Relaxed structures from a DFT study of Sn on As's site at the intrinsic stacking fault on (111) in InAs (F-43m)

They can include metastable forms, forms that only their symmetry keeps from distorting, and reference structures, such as a clean host or a free molecule. Many lattices were held, and may come from another functional. Learned potentials proposed many of the starting structures, and made any amorphous part.

A periodic cell with the fault and a point defect at one site (95 As, 96 In and 1 Sn atoms, charge -1), relaxed in r2SCAN:
192
Lattice="13.0058 -7.5089 0 0 15.0178 0 0 0 28.3332" pbc="T T T"
In 8.671 -0.002 -0.002
In 4.336 7.507 -0.002
As 10.837 -3.757 2.641
As 6.492 -3.749 2.638
As 0.001 -0.002 2.643
As 4.336 0 2.641
As 2.17 3.752 2.641
As 6.515 3.76 2.638
As 10.84 3.752 2.641
As 0.001 7.493 2.638
As 8.671 7.508 2.641
As 2.167 11.26 2.641
As 8.671 -0.002 2.651
As 4.336 7.507 2.651
In 8.66 -5.001 3.512
In 2.17 -1.254 3.528
In 6.501 -1.25 3.537
In 10.838 -1.257 3.537
In 0.001 2.503 3.528
In 4.347 2.508 3.512
In 8.675 2.502 3.537
In 2.17 6.252 3.537
In 6.507 6.259 3.537
In 10.838 6.255 3.528
In 0.001 9.997 3.512
In 4.332 10.011 3.537
As 8.651 -4.995 6.156
As 2.167 -1.251 6.175
As 10.839 -1.26 6.188
As 6.498 -1.249 6.189
As 0.001 2.5 6.175
As 4.356 2.514 6.156
As 8.677 2.506 6.188
As 2.168 6.249 6.189
As 6.51 6.26 6.188
As 10.841 6.258 6.175
As 0.001 9.987 6.156
As 4.33 10.015 6.189
In 10.816 -6.245 7.037
In 2.192 1.264 7.038
In 0.001 12.487 7.037
In 4.328 -2.499 7.081
In 8.665 -2.504 7.073
In 10.842 1.245 7.072
In 6.508 1.256 7.073
In 0.001 4.996 7.081
In 4.343 5.005 7.073
In 8.68 5.01 7.081
In 2.165 8.754 7.072
In 6.5 8.765 7.072
As 10.825 -6.25 9.668
As 4.325 -2.496 9.732
As 8.667 -2.506 9.722
As 10.843 1.25 9.722
As 2.181 1.259 9.668
As 6.502 1.257 9.722
As 0.001 4.993 9.733
As 4.34 5.003 9.722
As 8.682 5.013 9.732
As 2.163 8.759 9.722
As 6.504 8.766 9.722
As 0 12.5 9.668
In 0 0.001 10.539
In 10.832 -3.77 10.62
In 6.494 -3.749 10.619
In 4.326 0.015 10.62
In 8.671 0 10.601
In 2.176 3.739 10.62
In 6.513 3.76 10.619
In 10.856 3.756 10.619
In 0.001 7.498 10.618
In 4.336 7.509 10.601
In 8.681 7.523 10.62
In 2.151 11.266 10.62
Sn 13.004 -7.508 13.269
As 6.489 -3.745 13.28
As 10.801 -3.724 13.28
As 4.381 0.019 13.281
As 8.672 0 13.26
As 10.831 3.707 13.28
As 2.206 3.786 13.281
As 6.517 3.762 13.281
As 0 7.494 13.28
As 4.336 7.51 13.26
As 8.624 7.527 13.28
As 2.175 11.216 13.28
In 4.314 -2.49 14.148
In 0 4.983 14.148
In 8.69 5.018 14.148
In 8.65 -2.482 14.157
In 10.831 1.223 14.158
In 2.22 1.283 14.184
In 6.532 1.259 14.157
In 13.004 4.944 14.184
In 4.356 5.028 14.157
In 2.175 8.732 14.157
In 6.473 8.77 14.158
In 10.782 8.791 14.185
As 4.327 -2.496 16.822
As 8.667 -2.498 16.826
As 10.839 1.247 16.827
As 6.51 1.256 16.826
As 0.001 4.997 16.822
As 4.341 5.011 16.826
As 8.68 5.013 16.822
As 2.169 8.756 16.826
As 6.498 8.765 16.827
As 10.81 -6.24 16.857
As 2.197 1.27 16.857
As 0.001 12.483 16.857
In 6.495 -3.748 17.699
In 10.833 -3.746 17.722
In 0.001 0.002 17.661
In 4.345 0.004 17.723
In 8.672 0.002 17.708
In 10.837 3.748 17.722
In 2.175 3.763 17.723
In 6.513 3.761 17.699
In 0.002 7.5 17.699
In 4.336 7.511 17.708
In 8.663 7.512 17.722
In 2.171 11.257 17.722
As 0 0 20.335
As 6.503 -3.754 20.361
As 10.838 -3.745 20.378
As 4.343 -0.004 20.378
As 8.671 0 20.367
As 2.167 3.764 20.379
As 6.502 3.754 20.361
As 10.83 3.751 20.378
As 0 7.51 20.361
As 4.335 7.509 20.367
As 8.663 7.504 20.378
As 2.175 11.26 20.378
In 8.67 -5.005 21.244
In 2.161 -1.247 21.238
In 0 2.495 21.238
In 4.336 2.503 21.245
In 10.845 6.262 21.238
In 0 10.012 21.244
In 6.509 -1.255 21.253
In 10.84 -1.244 21.253
In 8.664 2.501 21.253
In 2.167 6.265 21.253
In 6.498 6.253 21.253
In 4.342 10.01 21.253
As 8.669 -5.006 23.903
As 2.165 -1.251 23.897
As 6.505 -1.254 23.909
As 10.838 -1.25 23.909
As 0 2.499 23.897
As 4.336 2.502 23.904
As 8.668 2.5 23.909
As 2.168 6.259 23.909
As 6.5 6.255 23.909
As 10.84 6.258 23.897
As 0 10.01 23.903
As 4.337 10.01 23.908
In 10.838 -6.258 24.783
In 4.332 -2.502 24.78
In 8.672 -2.505 24.79
In 6.501 1.25 24.79
In 2.167 1.25 24.783
In 10.838 1.252 24.79
In 0 5.001 24.78
In 4.334 5.004 24.79
In 8.674 5.007 24.78
In 2.168 8.762 24.79
In 6.504 8.759 24.79
In 0 12.514 24.783
As 8.67 -2.504 27.444
As 2.168 1.25 27.438
As 10.838 1.248 27.444
As 6.504 1.25 27.444
As 0 4.999 27.434
As 4.337 5.005 27.444
As 8.675 5.007 27.434
As 2.168 8.758 27.444
As 6.502 8.759 27.444
As 10.838 8.758 27.438
As 0 12.513 27.438
As 4.331 12.515 27.434
In 6.497 -3.752 28.32
In 10.839 -3.757 28.324
In 0 -0.002 28.324
In 4.335 -0.002 28.323
In 2.168 3.752 28.324
In 6.51 3.757 28.321
In 10.839 3.753 28.323
In 0 7.5 28.321
In 8.671 7.507 28.323
In 2.168 11.262 28.323

A periodic cell with the fault and a point defect at one site (95 As, 96 In and 1 Sn atoms, charge -1), relaxed in r2SCAN:
192
Lattice="13.0058 -7.5089 0 0 15.0178 0 0 0 28.3332" pbc="T T T"
In 10.843 -3.757 -0.001
In 6.499 3.752 0.001
In 2.168 11.269 -0.001
As -0.001 0 2.645
As 4.335 0 2.645
As 8.669 0.002 2.642
As 13.004 -0.002 2.642
As 2.167 3.754 2.645
As 10.84 3.754 2.642
As 4.336 7.506 2.642
As 8.671 7.51 2.642
As 6.5 11.263 2.642
As 10.839 -3.756 2.652
As 6.501 3.754 2.653
As 2.167 11.265 2.652
In 8.667 -5.005 3.527
In 6.503 -1.252 3.53
In 2.167 -1.249 3.533
In 10.835 -1.25 3.528
In 0.002 2.502 3.533
In 4.333 2.502 3.533
In 8.674 2.504 3.528
In 2.167 6.257 3.529
In 6.506 6.26 3.528
In 10.837 6.257 3.53
In 0 10.008 3.527
In 4.335 10.008 3.528
As 8.664 -5.003 6.178
As 6.502 -1.252 6.182
As 2.167 -1.25 6.183
As 10.832 -1.249 6.179
As 0.001 2.501 6.183
As 4.333 2.501 6.183
As 8.676 2.506 6.179
As 2.167 6.256 6.182
As 6.508 6.26 6.179
As 10.838 6.257 6.183
As -0.001 10.004 6.178
As 4.335 10.005 6.179
In 10.832 -6.252 7.06
In 8.669 -2.502 7.073
In 12.999 -2.501 7.06
In 2.167 1.251 7.082
In 6.508 1.256 7.06
In 10.838 1.251 7.074
In 4.341 5.008 7.06
In 8.672 5.007 7.073
In 2.167 8.759 7.073
In 6.502 8.76 7.074
In 0.001 12.506 7.06
In 4.333 12.508 7.06
As 10.826 -6.251 9.705
As 8.673 -2.505 9.724
As 12.994 -2.496 9.706
As 2.168 1.252 9.726
As 6.515 1.258 9.706
As 10.838 1.252 9.724
As 4.346 5.013 9.706
As 8.668 5.004 9.724
As 2.167 8.763 9.724
As 6.503 8.76 9.724
As -0.001 12.501 9.705
As 4.336 12.501 9.706
In 6.504 -3.754 10.617
In 10.841 -3.756 10.623
In 4.356 -0.012 10.582
In 8.671 -0.001 10.616
In 2.167 3.778 10.582
In 6.5 3.753 10.623
In 10.837 3.755 10.617
In 0.001 7.51 10.617
In 4.335 7.51 10.616
In 8.67 7.508 10.617
In 12.987 7.498 10.579
In 2.168 11.267 10.623
As 4.347 -0.007 13.22
As 2.167 3.768 13.22
As 12.991 7.5 13.218
As 6.505 -3.755 13.274
As 10.85 -3.762 13.282
As 8.669 -0.004 13.273
As 6.491 3.747 13.282
As 10.835 3.754 13.274
As 0.001 7.51 13.274
As 4.331 7.509 13.273
As 8.669 7.506 13.274
As 2.167 11.277 13.282
In 2.164 1.249 14.096
In 4.343 -2.486 14.17
In 8.679 -2.509 14.163
In 6.49 1.236 14.17
In 10.835 1.25 14.158
In 0.018 5.004 14.17
In 4.316 5.003 14.171
In 8.661 5 14.164
In 12.996 5.021 14.17
In 10.847 8.744 14.17
In 2.167 8.77 14.163
In 6.5 8.758 14.158
As 8.685 -2.51 16.824
As 13.001 -2.455 16.831
As 6.55 1.234 16.831
Sn 2.17 1.252 16.827
As 10.84 1.251 16.818
As 8.658 4.999 16.825
As 12.969 4.978 16.831
As 4.343 5.055 16.831
As 10.796 8.742 16.831
As 2.169 8.777 16.824
As 6.504 8.762 16.818
As 4.374 12.488 16.831
In 10.859 -3.765 17.688
In 4.392 -0.03 17.734
In 8.7 -0.011 17.704
In 6.485 3.744 17.689
In 10.817 3.737 17.702
In 2.17 3.818 17.733
In -0.001 7.538 17.703
In 4.341 7.539 17.704
In 8.645 7.499 17.702
In 12.955 7.479 17.736
In 6.527 11.247 17.703
In 2.169 11.287 17.688
As 6.514 -3.755 20.365
As 10.846 -3.759 20.352
As 4.371 -0.02 20.399
As 8.677 -0.009 20.365
As 2.168 3.795 20.398
As 6.496 3.751 20.353
As 10.829 3.754 20.364
As 0.006 7.518 20.365
As 4.331 7.519 20.365
As 8.666 7.501 20.364
As 12.972 7.489 20.4
As 2.168 11.272 20.352
In 8.679 -5.011 21.236
In 10.848 -1.255 21.236
In 2.169 -1.241 21.234
In 0.01 2.499 21.235
In 4.326 2.498 21.235
In 8.664 2.498 21.236
In 6.495 6.254 21.236
In 0 10.022 21.237
In 4.337 10.022 21.236
In 6.521 -1.261 21.279
In 10.821 6.247 21.28
In 2.169 6.278 21.279
As 8.675 -5.009 23.898
As 2.168 -1.251 23.899
As 6.519 -1.26 23.932
As 10.844 -1.254 23.898
As 0 2.503 23.899
As 4.336 2.504 23.9
As 8.666 2.5 23.898
As 10.823 6.249 23.933
As 2.168 6.275 23.932
As 6.499 6.255 23.898
As 0 10.018 23.899
As 4.336 10.018 23.898
In 10.842 -6.257 24.785
In 4.334 -2.499 24.786
In 8.686 -2.511 24.796
In 2.169 1.252 24.78
In 6.501 1.251 24.786
In 10.839 1.252 24.775
In 0.003 5.003 24.786
In 4.334 5.004 24.786
In 8.657 4.998 24.796
In 2.169 8.778 24.795
In 6.504 8.76 24.775
In 0.002 12.518 24.786
As 10.839 -6.257 27.443
As 4.335 -2.503 27.443
As 2.167 1.251 27.439
As 6.502 1.253 27.443
As 10.839 1.251 27.434
As 0 5.005 27.443
As 4.336 5.005 27.443
As 6.503 8.761 27.434
As 0.001 12.515 27.443
As 8.677 -2.507 27.45
As 8.664 5.002 27.451
As 2.168 8.768 27.45
In 6.503 -3.755 28.321
In 0.001 0 28.324
In 4.335 0.001 28.323
In 8.672 0.001 28.321
In 2.168 3.754 28.323
In 10.839 3.754 28.321
In 0 7.509 28.321
In 4.337 7.509 28.321
In 8.67 7.51 28.321

A periodic cell with the fault and a point defect at one site (95 As, 96 In and 1 Sn atoms, charge -1), relaxed in r2SCAN:
192
Lattice="13.0058 -7.5089 0 0 15.0178 0 0 0 28.3332" pbc="T T T"
In 6.499 -3.753 -0.003
In -0.001 7.506 -0.003
As 6.498 -3.752 2.649
As 10.818 -3.743 2.618
As 0.002 0.001 2.639
As 4.334 0.001 2.639
As 8.665 0.004 2.648
As 2.168 3.753 2.639
As 6.522 3.766 2.618
As 10.843 3.758 2.648
As -0.001 7.504 2.649
As 4.335 7.504 2.648
As 8.675 7.512 2.648
As 2.167 11.241 2.618
In 8.668 -5.001 3.533
In 12.982 -4.992 3.502
In 10.832 -1.251 3.533
In 6.497 -1.248 3.54
In 4.359 2.517 3.503
In 8.673 2.508 3.533
In 2.168 6.251 3.54
In 6.508 6.258 3.533
In 10.844 6.261 3.54
In 0.002 10.008 3.533
In 4.332 10.008 3.534
In 2.168 13.74 3.502
As 12.99 -4.997 6.135
As 4.35 2.512 6.135
As 2.167 13.749 6.135
As 8.672 -5.003 6.184
As 10.837 -1.255 6.184
As 6.498 -1.248 6.192
As 8.668 2.506 6.184
As 2.168 6.251 6.192
As 6.504 6.254 6.184
As 10.844 6.261 6.192
As 0.003 10.012 6.184
As 4.332 10.013 6.184
In 2.167 1.251 6.995
In 10.847 -6.249 7.078
In 4.324 -2.498 7.078
In 8.667 -2.501 7.075
In 13.004 -2.515 7.078
In 6.494 1.259 7.078
In 10.838 1.252 7.059
In 4.338 4.995 7.078
In 8.675 5.009 7.075
In 2.168 8.756 7.075
In 6.502 8.761 7.059
In 0.012 12.519 7.078
As 8.681 -2.509 9.729
As 12.995 -2.459 9.731
As 6.549 1.24 9.731
Sn 2.168 1.251 9.717
As 10.839 1.251 9.71
As 8.661 5 9.729
As 12.974 4.973 9.73
As 4.348 5.051 9.731
As 10.794 8.749 9.73
As 2.168 8.772 9.729
As 6.503 8.761 9.71
As 4.368 12.483 9.731
In 10.854 -3.763 10.604
In 4.391 -0.03 10.63
In 8.699 -0.006 10.606
In 12.999 0.026 10.607
In 6.489 3.746 10.605
In 10.82 3.734 10.606
In 2.169 3.818 10.629
In 4.345 7.536 10.606
In 8.644 7.504 10.606
In 12.952 7.477 10.629
In 6.522 11.244 10.607
In 2.168 11.281 10.604
As 6.507 -3.757 13.276
As 10.845 -3.759 13.276
As 4.365 -0.017 13.304
As 8.675 -0.002 13.275
As 6.496 3.75 13.277
As 2.168 3.788 13.303
As 10.835 3.751 13.275
As 0 7.513 13.276
As 4.336 7.513 13.275
As 8.667 7.507 13.275
As 12.977 7.492 13.303
As 2.168 11.271 13.276
In 2.167 1.251 14.112
In 8.677 -2.507 14.155
In 13.003 -2.497 14.178
In 6.511 1.249 14.178
In 10.838 1.251 14.16
In 4.337 5.013 14.178
In 8.664 5.002 14.154
In 13 4.999 14.178
In 2.168 8.768 14.155
In 6.503 8.76 14.16
In 10.83 8.758 14.177
In 4.34 12.508 14.178
As 10.833 -6.253 16.841
As 8.67 -2.502 16.824
As 12.999 -2.5 16.841
As 2.168 1.251 16.795
As 6.51 1.256 16.842
As 10.839 1.251 16.827
As 4.343 5.009 16.842
As 8.673 5.007 16.824
As 2.169 8.758 16.824
As 6.504 8.76 16.827
As 0.002 12.507 16.842
As 4.335 12.507 16.842
In 6.507 -3.757 17.711
In 10.833 -3.751 17.718
In 0.007 0.004 17.695
In 4.33 0.004 17.694
In 8.675 -0.001 17.711
In 2.169 3.747 17.694
In 6.511 3.759 17.718
In 10.837 3.752 17.711
In 0.001 7.512 17.711
In 4.337 7.512 17.711
In 8.669 7.508 17.711
In 2.169 11.256 17.719
As 6.504 -3.756 20.367
As 10.837 -3.754 20.373
As 0.002 0.001 20.355
As 4.333 0.001 20.354
As 8.672 -0.001 20.367
As 2.168 3.751 20.354
As 6.504 3.755 20.373
As 10.837 3.753 20.367
As 0 7.51 20.367
As 4.336 7.511 20.367
As 8.669 7.508 20.367
As 2.168 11.262 20.373
In 2.168 -1.249 21.244
In 6.499 -1.249 21.239
In 0.003 2.502 21.244
In 4.333 2.501 21.244
In 2.168 6.253 21.239
In 10.842 6.259 21.24
In 10.839 -1.25 21.251
In 8.671 2.501 21.251
In 13.004 2.503 21.251
In 6.502 6.259 21.251
In 4.337 10.012 21.251
In 8.67 10.01 21.251
As 8.668 -5.006 23.905
As 2.167 -1.25 23.9
As 10.837 -1.25 23.905
As 6.498 -1.249 23.893
As 0.001 2.502 23.9
As 4.334 2.503 23.899
As 8.671 2.503 23.905
As 2.167 6.253 23.893
As 6.503 6.259 23.905
As 10.842 6.26 23.894
As -0.001 10.01 23.905
As 4.336 10.011 23.905
In 10.838 -6.257 24.784
In 4.335 -2.502 24.784
In 8.665 -2.499 24.78
In 2.168 1.252 24.788
In 6.502 1.251 24.784
In 10.838 1.252 24.794
In 0 5.005 24.784
In 4.334 5.006 24.784
In 8.677 5.01 24.781
In 2.168 8.754 24.781
In 6.503 8.76 24.794
In 0 12.515 24.784
As 10.838 -6.256 27.435
As 4.334 -2.503 27.435
As 8.659 -2.496 27.431
As 2.167 1.252 27.44
As 6.502 1.253 27.435
As 10.838 1.252 27.446
As -0.001 5.006 27.435
As 4.336 5.006 27.435
As 8.682 5.013 27.431
As 2.167 8.748 27.431
As 6.503 8.761 27.446
As 0.001 12.515 27.435
In 13.004 -7.509 28.325
In 10.827 -3.747 28.306
In 4.337 0 28.325
In 8.667 0.003 28.33
In 2.168 3.757 28.325
In 6.514 3.762 28.306
In 10.842 3.756 28.33
In 4.336 7.506 28.33
In 8.674 7.512 28.33
In 2.168 11.252 28.306

A periodic cell with the fault and a point defect at one site (95 As, 96 In and 1 Sn atoms, charge -1), relaxed in r2SCAN:
192
Lattice="13.0058 -7.5089 0 0 15.0178 0 0 0 28.3332" pbc="T T T"
In 10.838 -3.765 0
In 4.326 0.007 0
In 2.169 3.744 0
In 10.849 3.76 0
In 8.68 7.516 0
In 2.158 11.269 -0.001
As 6.514 -3.76 2.648
Sn 0 0.001 2.647
As 8.671 0 2.636
As 6.492 3.749 2.648
As 0 7.522 2.648
As 4.335 7.51 2.636
As 10.828 -3.71 2.654
As 4.38 -0.013 2.654
As 10.805 3.722 2.654
As 2.179 3.8 2.654
As 8.626 7.496 2.654
As 2.201 11.234 2.654
In 8.687 -5.014 3.518
In 6.53 -1.26 3.524
In 10.833 -1.224 3.524
In 4.321 2.494 3.518
In 8.65 2.484 3.524
In 6.476 6.25 3.524
In 10.784 6.226 3.55
In 2.174 6.286 3.525
In 0.001 10.03 3.518
In 4.356 9.995 3.524
In 2.222 -1.281 3.552
In 0.002 2.566 3.551
As 8.677 -5.009 6.181
As 2.203 -1.271 6.218
As 6.509 -1.259 6.187
As 10.843 -1.242 6.187
As 0 2.544 6.218
As 4.329 2.501 6.181
As 8.661 2.503 6.187
As 10.804 6.238 6.217
As 2.164 6.267 6.187
As 6.498 6.25 6.187
As 0 10.019 6.181
As 4.345 10.012 6.187
In 10.849 -6.263 7.057
In 4.353 -2.512 7.099
In 8.68 -2.504 7.062
In 2.158 1.247 7.057
In 6.497 1.246 7.061
In 10.836 1.261 7.061
In 0.001 5.027 7.1
In 4.328 5.005 7.062
In 8.655 4.997 7.099
In 2.17 8.77 7.062
In 6.51 8.755 7.061
In 0 12.528 7.057
As 10.838 -6.257 9.721
As 8.675 -2.504 9.722
As 6.5 1.249 9.722
As 2.168 1.252 9.721
As 10.837 1.257 9.722
As 4.331 5.005 9.722
As 2.169 8.765 9.722
As 6.506 8.758 9.722
As 0 12.515 9.721
As 4.35 -2.511 9.752
As 0 5.024 9.752
As 8.656 4.998 9.752
In 6.517 -3.761 10.623
In 10.84 -3.756 10.611
In 0 0.001 10.607
In 4.333 0.001 10.611
In 8.671 0.001 10.606
In 6.49 3.748 10.623
In 2.166 3.753 10.612
In 10.839 3.758 10.611
In 0 7.526 10.623
In 4.336 7.51 10.606
In 8.673 7.51 10.611
In 2.167 11.267 10.611
As 6.508 -3.757 13.285
As 10.837 -3.755 13.276
As -0.001 0.001 13.273
As 4.334 0.002 13.276
As 8.67 0.001 13.272
As 2.168 3.754 13.276
As 6.497 3.752 13.285
As 10.839 3.755 13.276
As -0.001 7.516 13.285
As 4.335 7.51 13.272
As 8.67 7.511 13.276
As 2.166 11.264 13.276
In 10.838 -6.258 14.163
In 4.334 -2.502 14.156
In 8.673 -2.5 14.166
In 6.502 1.248 14.166
In 2.166 1.251 14.163
In 10.834 1.254 14.166
In -0.001 5.006 14.157
In 4.331 5.009 14.166
In 8.67 5.006 14.156
In 2.17 8.763 14.166
In 6.502 8.757 14.166
In -0.001 12.517 14.163
As 10.838 -6.257 16.825
As 4.332 -2.501 16.817
As 8.67 -2.5 16.827
As 2.167 1.252 16.825
As 6.504 1.251 16.827
As 10.836 1.252 16.827
As 0 5.004 16.817
As 4.335 5.009 16.827
As 8.673 5.008 16.817
As 2.169 8.761 16.827
As 6.501 8.76 16.827
As 0 12.516 16.824
In 6.498 -3.751 17.702
In 10.839 -3.753 17.707
In 0 0.001 17.711
In 4.335 0 17.707
In 8.671 0.001 17.715
In 2.167 3.756 17.707
In 6.507 3.758 17.702
In 10.837 3.756 17.706
In 0 7.505 17.702
In 4.335 7.51 17.716
In 8.671 7.509 17.706
In 2.168 11.265 17.706
As 10.837 -3.754 20.357
As 6.492 -3.748 20.352
As 0 0.001 20.362
As 4.335 0.002 20.357
As 8.67 0.001 20.367
As 2.168 3.755 20.357
As 6.513 3.761 20.352
As 10.839 3.755 20.357
As 0 7.498 20.352
As 4.335 7.51 20.367
As 8.67 7.511 20.357
As 2.167 11.264 20.357
In 8.66 -4.999 21.228
In 2.169 -1.251 21.247
In 0 2.506 21.247
In 4.346 2.51 21.229
In 10.837 6.258 21.247
In 0 10.001 21.228
In 10.838 -1.254 21.251
In 6.5 -1.248 21.251
In 8.674 2.505 21.251
In 2.168 6.255 21.251
In 6.506 6.261 21.251
In 4.332 10.014 21.251
As 8.652 -4.994 23.873
As 10.838 -1.256 23.903
As 2.166 -1.249 23.894
As 6.499 -1.248 23.903
As 0 2.501 23.894
As 4.354 2.515 23.874
As 8.675 2.506 23.903
As 2.168 6.253 23.903
As 6.508 6.261 23.902
As 10.84 6.26 23.894
As 0 9.991 23.873
As 4.331 10.015 23.903
In 10.815 -6.243 24.759
In 4.329 -2.498 24.793
In 8.666 -2.502 24.788
In 10.84 1.248 24.788
In 2.191 1.266 24.76
In 6.506 1.256 24.788
In 0 5 24.794
In 4.34 5.007 24.789
In 8.677 5.011 24.794
In 2.166 8.757 24.789
In 6.501 8.765 24.788
In 0 12.489 24.759
As 10.824 -6.248 27.392
As 4.331 -2.5 27.445
As 8.671 -2.505 27.439
As 2.182 1.261 27.393
As 6.5 1.253 27.439
As 10.841 1.253 27.439
As 0.001 5.001 27.445
As 4.336 5.004 27.439
As 8.676 5.009 27.445
As 2.166 8.763 27.439
As 6.506 8.762 27.439
As 0 12.498 27.392
In 6.5 -3.752 28.327
In 0 0 28.256
In 8.671 0.001 28.316
In 6.507 3.757 28.327
In 0.001 7.506 28.327
In 4.336 7.51 28.316

A periodic cell with the fault and a point defect at one site (95 As, 96 In and 1 Sn atoms, charge -1), relaxed in r2SCAN:
192
Lattice="13.0058 -7.5089 0 0 15.0178 0 0 0 28.3332" pbc="T T T"
In 4.391 -0.029 0.013
In 2.169 3.818 0.013
In 12.952 7.478 0.012
As 6.512 -3.755 2.647
As 10.844 -3.758 2.641
As 8.675 -0.009 2.647
As 6.496 3.751 2.641
As 10.828 3.754 2.647
As 0.004 7.517 2.647
As 4.33 7.517 2.647
As 8.665 7.501 2.647
As 2.167 11.271 2.641
As 4.37 -0.02 2.679
As 2.167 3.795 2.679
As 12.97 7.489 2.679
In 10.846 -1.254 3.522
In 2.167 -1.239 3.518
In 0.01 2.497 3.518
In 4.325 2.497 3.519
In 8.664 2.497 3.521
In 13.004 2.511 3.521
In 6.494 6.255 3.521
In 4.337 10.02 3.522
In 8.676 10.006 3.521
In 6.52 -1.262 3.563
In 10.82 6.248 3.562
In 2.167 6.277 3.563
As 2.167 -1.252 6.183
As 6.517 -1.261 6.216
As 10.843 -1.254 6.183
As 0 2.502 6.183
As 4.335 2.502 6.184
As 8.666 2.499 6.183
As 10.823 6.248 6.216
As 2.167 6.274 6.216
As 6.497 6.255 6.183
As -0.001 10.016 6.183
As 4.335 10.017 6.183
As 8.674 10.008 6.183
In 10.841 -6.258 7.07
In 4.333 -2.5 7.07
In 8.685 -2.512 7.08
In 2.167 1.251 7.066
In 6.5 1.251 7.07
In 10.838 1.251 7.06
In 0.002 5.002 7.07
In 4.333 5.003 7.07
In 8.656 4.997 7.08
In 2.168 8.777 7.08
In 6.503 8.76 7.06
In 0.001 12.517 7.07
As 10.839 -6.257 9.727
As 4.334 -2.504 9.727
As 8.676 -2.507 9.734
As 2.167 1.251 9.724
As 6.502 1.252 9.727
As 10.838 1.251 9.717
As -0.001 5.004 9.727
As 4.336 5.004 9.727
As 8.665 5.002 9.734
As 2.167 8.766 9.734
As 6.503 8.76 9.718
As 0.001 12.514 9.727
In 10.842 -3.757 10.621
In 0 0 10.613
In 4.335 0 10.613
In 8.672 0 10.609
In 2.168 3.753 10.613
In 6.499 3.752 10.622
In 10.839 3.753 10.609
In -0.001 7.509 10.609
In 4.337 7.509 10.609
In 8.67 7.509 10.609
In 2.168 11.267 10.621
In 6.503 11.261 10.609
As 10.838 -3.755 13.281
As 0.001 0 13.275
As 4.335 0 13.275
As 8.672 0.002 13.27
As 13.004 0 13.271
As 2.168 3.753 13.275
As 6.503 3.754 13.281
As 10.84 3.752 13.27
As 4.338 7.509 13.27
As 8.669 7.511 13.271
As 2.168 11.263 13.281
As 6.502 11.261 13.271
In 4.337 -2.503 14.163
In 8.666 -2.501 14.157
In 6.503 1.249 14.163
In 2.167 1.251 14.166
In 10.838 1.251 14.166
In 0.001 5.007 14.163
In 4.334 5.007 14.163
In 8.675 5.008 14.157
In 13.004 5.006 14.163
In 2.168 8.755 14.157
In 6.503 8.76 14.166
In 10.837 8.758 14.163
As 10.839 -6.256 16.821
As 4.336 -2.503 16.821
As 8.661 -2.496 16.815
As 2.169 1.252 16.825
As 6.504 1.253 16.821
As 10.839 1.253 16.826
As 0 5.007 16.821
As 4.337 5.007 16.821
As 8.682 5.013 16.815
As 2.169 8.749 16.815
As 6.504 8.761 16.826
As 0.002 12.515 16.821
In 6.501 -3.753 17.713
In 10.829 -3.747 17.691
In 0 0 17.709
In 4.338 0 17.709
In 8.67 0.003 17.712
In 2.169 3.757 17.709
In 6.514 3.761 17.69
In 10.842 3.756 17.712
In 0 7.507 17.712
In 4.337 7.507 17.712
In 8.674 7.512 17.712
In 2.169 11.252 17.691
As 10.82 -3.742 20.335
As 6.523 3.767 20.335
As 2.169 11.243 20.335
As 6.5 -3.751 20.363
As 0.003 0.002 20.355
As 4.334 0.003 20.355
As 8.667 0.004 20.363
As 2.169 3.753 20.355
As 10.844 3.758 20.363
As 0 7.506 20.363
As 4.336 7.505 20.363
As 8.675 7.513 20.363
In 8.67 -5.001 21.249
In 12.984 -4.991 21.219
In 10.834 -1.25 21.249
In 4.36 2.518 21.22
In 8.674 2.508 21.249
In 6.509 6.259 21.249
In 0.003 10.01 21.249
In 4.334 10.009 21.249
In 2.169 13.742 21.22
In 6.498 -1.247 21.252
In 2.168 6.252 21.252
In 10.844 6.262 21.253
As 8.672 -5.004 23.899
As 12.991 -4.996 23.852
As 10.839 -1.253 23.899
As 6.498 -1.247 23.904
As 4.349 2.512 23.853
As 8.669 2.506 23.899
As 2.168 6.253 23.904
As 6.503 6.256 23.899
As 10.844 6.262 23.905
As 0.002 10.014 23.899
As 4.333 10.014 23.899
As 2.168 13.75 23.852
In 2.167 1.252 24.716
In 10.847 -6.249 24.793
In 4.326 -2.497 24.793
In 8.667 -2.499 24.787
In 6.494 1.259 24.793
In 10.838 1.253 24.777
In 0 4.996 24.793
In 4.336 4.996 24.793
In 8.676 5.01 24.787
In 2.168 8.758 24.786
In 6.503 8.761 24.777
In 0.011 12.52 24.793
As 8.681 -2.509 27.44
As 12.996 -2.459 27.447
As 6.547 1.239 27.447
Sn 2.168 1.252 27.441
As 10.838 1.252 27.43
As 8.66 5.001 27.441
As 12.973 4.975 27.447
As 4.346 5.052 27.447
As 10.794 8.749 27.447
As 2.168 8.774 27.44
As 6.502 8.762 27.43
As 4.368 12.486 27.447
In 10.853 -3.762 28.311
In 8.697 -0.008 28.319
In 13.001 0.027 28.317
In 6.488 3.747 28.311
In 10.818 3.737 28.318
In 4.341 7.537 28.319
In 8.645 7.502 28.318
In 6.523 11.247 28.317
In 2.168 11.281 28.311
